Relaxed structures from a DFT study of gaseous AlF(OH); name: fluoro(hydroxo)aluminium

They can include metastable forms and fragments. An ion may have rearranged or come apart. Learned potentials proposed many of the starting structures.

The neutral form of AlF(OH) (1 Al, 1 F, 1 H and 1 O atoms, doublet), relaxed in ωB97X-D3(BJ):
4
pbc="F F F"
Al -0.333 -0.701 0.231
F 0.927 -1.772 0.329
O 0.031 0.891 -0.236
H -0.625 1.582 -0.324

The cation of AlF(OH) (1 Al, 1 F, 1 H and 1 O atoms, charge +1, singlet), relaxed in ωB97X-D3(BJ):
4
pbc="F F F"
Al 0.207 -0.586 0.117
F 0.73 -2.066 0.407
O -0.314 0.883 -0.171
H -0.622 1.769 -0.352

The anion of AlF(OH) (1 Al, 1 F, 1 H and 1 O atoms, charge -1, singlet), relaxed in ωB97X-D3(BJ):
4
pbc="F F F"
Al -0.422 -0.801 0.099
F 1.121 -1.548 0.332
O 0.043 0.907 -0.143
H -0.742 1.442 -0.288
